Relaxed structures: Fm-3m NaCl(100) on P21/c HfO2(111)

6 cells of NaCl(100) on 2 of HfO2(111), with [011] along [10-1]; the film is strained by +4.8% and +0.4% in the plane and −0.9% along its normal. The learned potential PET-MAD placed the film on the substrate, for up to three pairs of terminations. DFT then relaxed up to 6 Å on each side of the interface, with the rest of the substrate held and the rest of the film rigid, and the same atoms of each slab alone.

The interface (42 Cl, 56 Hf, 42 Na and 112 O atoms), relaxed in r2SCAN+rVV10:
252
Lattice="4.1785 6.7073 0 -10.3369 6.7073 0 0 0 51.2" pbc="T T F"
O -1.208 1.411 6.758
O -4.287 8.119 6.758
O -7.187 8.807 7.017
O 0.071 8.807 7.017
O -9.269 6.27 7.07
O -2.011 6.27 7.07
O -5.791 5.434 7.273
O 1.466 5.434 7.273
Hf -3.947 6.417 7.699
Hf 3.311 6.417 7.699
Hf -7.518 6.838 7.767
Hf -0.26 6.838 7.767
Hf -2.227 2.633 7.948
Hf -5.306 9.34 7.948
Hf 1.735 3.395 8.03
Hf -1.344 10.102 8.03
O -0.323 3.401 8.403
O -3.614 4.27 8.355
O -3.402 10.108 8.403
O -6.693 10.977 8.355
O -5.611 7.574 8.882
O 1.647 7.574 8.882
O -8.548 8.248 9.008
O -1.29 8.248 9.008
O -7.802 5.865 9.537
O -0.544 5.865 9.537
O -3.444 6.518 9.735
O 3.813 6.518 9.735
O -5.599 4.09 9.959
O 1.659 4.09 9.959
O -2.209 3.1 10.155
O -5.288 9.808 10.155
Hf -0.353 4.079 10.474
Hf -3.432 10.786 10.474
Hf -3.705 4.56 10.595
Hf -6.784 11.267 10.595
Hf -8.84 7.256 10.751
Hf -1.582 7.256 10.751
Hf -4.972 7.726 10.868
Hf 2.285 7.726 10.868
O -0.002 1.998 11.192
O -3.081 8.706 11.192
O -6.954 7.676 11.385
O 0.303 7.676 11.385
O -1.891 5.281 11.596
O -4.97 11.988 11.596
O -4.714 5.975 11.851
O 2.544 5.975 11.851
O -4.198 3.529 12.306
O -7.277 10.236 12.306
O 0.246 4.245 12.565
O -2.833 10.952 12.565
O -1.958 1.898 12.794
O -5.037 8.605 12.794
O -8.906 7.53 12.974
O -1.648 7.53 12.974
Hf -7.008 8.498 13.336
Hf 0.25 8.498 13.336
Hf -0.057 2.284 13.42
Hf -3.136 8.991 13.42
Hf -5.163 4.954 13.569
Hf 2.095 4.954 13.569
Hf -1.292 5.447 13.653
Hf -4.371 12.154 13.653
O -6.651 6.415 14.015
O 0.607 6.415 14.015
O -3.262 5.34 14.195
O -6.341 12.047 14.195
O 1.792 2.992 14.424
O -1.288 9.7 14.424
O -1.022 3.709 14.683
O -4.101 10.416 14.683
O -0.514 1.234 15.117
O -3.594 7.941 15.117
O -6.407 8.658 15.376
O 0.851 8.658 15.376
O -8.611 6.31 15.605
O -1.353 6.31 15.605
O -5.223 5.235 15.785
O 2.035 5.235 15.785
Hf -3.324 6.203 16.147
Hf -6.403 12.91 16.147
Hf -6.71 6.696 16.231
Hf 0.547 6.696 16.231
Hf -1.479 2.659 16.379
Hf -4.559 9.367 16.379
Hf -7.945 9.86 16.464
Hf -0.687 9.86 16.464
O -2.967 4.12 16.826
O -6.046 10.828 16.826
O 0.421 3.045 17.005
O -2.658 9.753 17.005
O -4.862 7.405 17.235
O 2.396 7.405 17.235
O -7.675 8.122 17.494
O -0.418 8.122 17.494
O -7.168 5.646 17.927
O 0.09 5.646 17.927
O -2.724 6.363 18.186
O -5.803 13.07 18.186
O -4.928 4.016 18.416
O 2.33 4.015 18.416
O -1.539 2.941 18.595
O -4.618 9.648 18.595
Hf 0.359 3.908 18.957
Hf -3.027 4.401 19.042
Hf -2.72 10.616 18.957
Hf -6.106 11.109 19.042
Hf -8.133 7.072 19.19
Hf -0.875 7.072 19.19
Hf -1.182 0.858 19.274
Hf -4.261 7.565 19.274
O 0.716 1.826 19.636
O -2.363 8.533 19.636
O -6.232 7.458 19.816
O 1.026 7.458 19.816
O -1.178 5.11 20.045
O -4.258 11.818 20.045
O -3.992 5.827 20.304
O 3.266 5.827 20.304
O -6.565 10.065 20.748
O -3.49 3.396 20.761
O 0.979 4.08 20.978
O -2.131 10.784 21.036
O -1.243 1.703 21.201
O -4.318 8.407 21.239
O -8.173 7.347 21.415
O -0.947 7.374 21.416
Hf 0.948 8.355 21.717
Hf 0.661 2.106 21.807
Hf -6.286 8.33 21.775
Hf -2.443 8.81 21.906
Hf 2.768 4.786 21.979
Hf -4.461 4.81 22.056
Hf -7.819 5.268 22.134
Hf -0.61 5.298 22.116
O 1.28 6.259 22.396
O -5.956 6.252 22.516
O -5.653 11.935 22.615
O -2.591 5.27 22.682
O -7.831 9.536 22.875
O -0.569 9.556 22.906
O -0.377 3.504 23
O -3.446 10.215 23.142
O 0.324 1.089 23.512
O -2.788 7.793 23.635
O -2.595 1.775 23.673
O -5.673 8.499 23.783
O -0.602 6.025 24.141
O 2.673 5.093 24.172
O -7.89 6.012 24.198
O -4.552 5.064 24.357
Hf -5.747 12.685 24.516
Hf 1.304 6.68 24.556
Hf -0.712 2.499 24.719
Hf -2.626 5.977 24.69
Hf -6.002 6.711 24.746
Hf -4.168 2.939 24.946
Hf -3.785 9.207 24.902
Hf -7.367 9.746 24.905
O -2.268 3.879 25.197
O -5.487 10.718 25.333
O 0.986 3.152 25.471
O 3.153 7.237 25.52
O -4.143 7.236 25.641
O -1.966 9.635 25.573
O 0.475 7.942 25.863
O -7.048 8.06 25.853
Cl -1.58 6.307 27.208
Cl -6.646 5.572 27.555
Na -0.137 3.927 27.727
Na 1.857 7.548 27.725
Cl 2.502 4.597 27.755
Cl -3.525 3.494 27.923
Na -4.118 6.357 27.895
Na -1.863 9.44 27.857
Na -5.177 11.756 27.909
Na -7.298 8.346 28.026
Cl -4.525 9.129 27.981
Cl 0.382 1.185 28.126
Na -3.227 3.431 30.607
Cl -0.439 4.027 30.562
Na 2.356 4.558 30.581
Na -6.643 5.613 30.604
Cl -3.908 6.237 30.632
Na -1.146 6.742 30.63
Cl 1.588 7.331 30.558
Cl -1.809 9.517 30.645
Na 0.231 1.193 30.72
Cl -7.282 8.439 30.7
Na -4.555 9.036 30.694
Cl -5.206 11.809 30.668
Cl 0.237 1.185 33.4
Cl -3.208 3.421 33.4
Na -0.441 3.98 33.4
Cl 2.327 4.539 33.4
Cl -6.654 5.657 33.4
Na -3.886 6.215 33.4
Cl -1.119 6.774 33.4
Na 1.648 7.333 33.4
Na -7.332 8.451 33.4
Cl -4.564 9.01 33.4
Na -1.797 9.569 33.4
Na -5.243 11.805 33.4
Na 0.237 1.185 36.151
Na -3.208 3.421 36.151
Cl -0.441 3.98 36.151
Na 2.327 4.539 36.151
Na -6.654 5.657 36.151
Cl -3.886 6.215 36.151
Na -1.119 6.774 36.151
Cl 1.648 7.333 36.151
Cl -7.332 8.451 36.151
Na -4.564 9.01 36.151
Cl -1.797 9.569 36.151
Cl -5.243 11.805 36.151
Cl 0.237 1.185 38.903
Cl -3.208 3.421 38.903
Na -0.441 3.98 38.903
Cl 2.327 4.539 38.903
Cl -6.654 5.657 38.903
Na -3.886 6.215 38.903
Cl -1.119 6.774 38.903
Na 1.648 7.333 38.903
Na -7.332 8.451 38.903
Cl -4.564 9.01 38.903
Na -1.797 9.569 38.903
Na -5.243 11.805 38.903
Cl -0.44 3.981 41.645
Cl -3.886 6.216 41.645
Cl 1.649 7.334 41.645
Cl -7.332 8.452 41.645
Cl -1.797 9.57 41.645
Cl -5.242 11.806 41.645
Na 0.249 1.193 41.675
Na -3.196 3.429 41.675
Na 2.338 4.547 41.675
Na -6.642 5.665 41.675
Na -1.107 6.783 41.675
Na -4.553 9.019 41.675
Na -0.438 3.983 44.357
Na -3.884 6.219 44.357
Na 1.651 7.337 44.357
Na -7.329 8.455 44.357
Na -1.794 9.573 44.357
Na -5.24 11.808 44.357
Cl 0.239 1.186 44.458
Cl -3.207 3.422 44.458
Cl 2.328 4.54 44.458
Cl -6.652 5.657 44.458
Cl -1.117 6.775 44.458
Cl -4.563 9.011 44.458

The strained slab of Fm-3m NaCl(100) alone (42 Cl and 42 Na atoms), relaxed in r2SCAN+rVV10:
84
Lattice="4.1785 6.7073 0 -10.3369 6.7073 0 0 0 30.24" pbc="T T F"
Cl 0.229 1.182 6.822
Cl -3.213 3.425 6.817
Cl 2.321 4.536 6.817
Cl -6.655 5.662 6.817
Cl -1.119 6.778 6.813
Cl -4.562 9.01 6.817
Na -0.438 3.971 6.92
Na -3.885 6.215 6.92
Na 1.642 7.342 6.923
Na -7.344 8.451 6.919
Na -1.803 9.565 6.921
Na -5.243 11.796 6.917
Na 0.236 1.189 9.596
Na -3.213 3.425 9.595
Cl -0.444 3.982 9.625
Na 2.325 4.552 9.591
Na -6.656 5.663 9.59
Cl -3.885 6.22 9.628
Na -1.123 6.776 9.593
Cl 1.642 7.337 9.628
Cl -7.333 8.456 9.626
Na -4.57 9.013 9.596
Cl -1.798 9.574 9.627
Cl -5.242 11.806 9.623
Cl 0.237 1.187 12.369
Cl -3.208 3.423 12.369
Na -0.441 3.982 12.369
Cl 2.326 4.541 12.369
Cl -6.654 5.659 12.369
Na -3.886 6.218 12.369
Cl -1.119 6.777 12.369
Na 1.648 7.336 12.369
Na -7.332 8.454 12.369
Cl -4.565 9.013 12.369
Na -1.797 9.572 12.369
Na -5.243 11.807 12.369
Na 0.237 1.187 15.121
Na -3.208 3.423 15.121
Cl -0.441 3.982 15.121
Na 2.326 4.541 15.121
Na -6.654 5.659 15.121
Cl -3.886 6.218 15.121
Na -1.119 6.777 15.121
Cl 1.648 7.336 15.121
Cl -7.332 8.454 15.121
Na -4.565 9.013 15.121
Cl -1.797 9.572 15.121
Cl -5.243 11.807 15.121
Cl 0.237 1.187 17.872
Cl -3.208 3.423 17.872
Na -0.441 3.982 17.872
Cl 2.326 4.541 17.872
Cl -6.654 5.659 17.872
Na -3.886 6.218 17.872
Cl -1.119 6.777 17.872
Na 1.648 7.336 17.872
Na -7.332 8.454 17.872
Cl -4.565 9.013 17.872
Na -1.797 9.572 17.872
Na -5.243 11.807 17.872
Na 0.249 1.196 20.644
Na -3.196 3.432 20.644
Cl -0.44 3.983 20.614
Na 2.338 4.55 20.644
Na -6.642 5.668 20.644
Cl -3.886 6.219 20.614
Na -1.107 6.785 20.644
Cl 1.649 7.337 20.614
Cl -7.332 8.455 20.614
Na -4.553 9.021 20.644
Cl -1.797 9.572 20.614
Cl -5.242 11.808 20.614
Na -0.438 3.986 23.326
Na -3.884 6.221 23.326
Na 1.651 7.339 23.326
Na -7.33 8.457 23.326
Na -1.795 9.575 23.326
Na -5.24 11.811 23.326
Cl 0.239 1.188 23.427
Cl -3.207 3.424 23.427
Cl 2.328 4.542 23.427
Cl -6.652 5.66 23.427
Cl -1.118 6.778 23.427
Cl -4.563 9.014 23.427
